Relaxed surfaces of La3CO2 (P-3m1)

Miller indices refer to the conventional cell with roughly a = 3.7 Å, c = 9.0 Å. A slab's termination, or an adsorbate's site, needn't be the most stable one. Unless it was free, the lattice is the bulk crystal's, which may come from another functional.

A (0001) slab with CLa2 beyond the crystal's formula (C2La5O2), relaxed in r2SCAN:
9
Lattice="3.7671 0 0 -1.8835 3.2624 0 0 0 27.6931" pbc="T T F"
La 1.884 1.087 7.93
C 0 0 9.233
La 0 2.175 10.85
O 1.884 1.087 12.545
La 0 0 13.847
O 0 2.175 15.148
La 1.884 1.087 16.843
C 0 0 18.46
La 0 2.175 19.763

A (0001) slab with LaO2 beyond the crystal's formula (CLa4O4), relaxed in r2SCAN:
9
Lattice="3.7671 0 0 -1.8835 3.2624 0 0 0 27.2514" pbc="T T F"
O 1.884 1.087 8.214
La 0 0 8.937
O 0 2.175 10.545
La 1.884 1.087 12.103
C 0 0 13.626
La 0 2.175 15.148
O 1.884 1.087 16.706
La 0 0 18.315
O 0 2.175 19.037
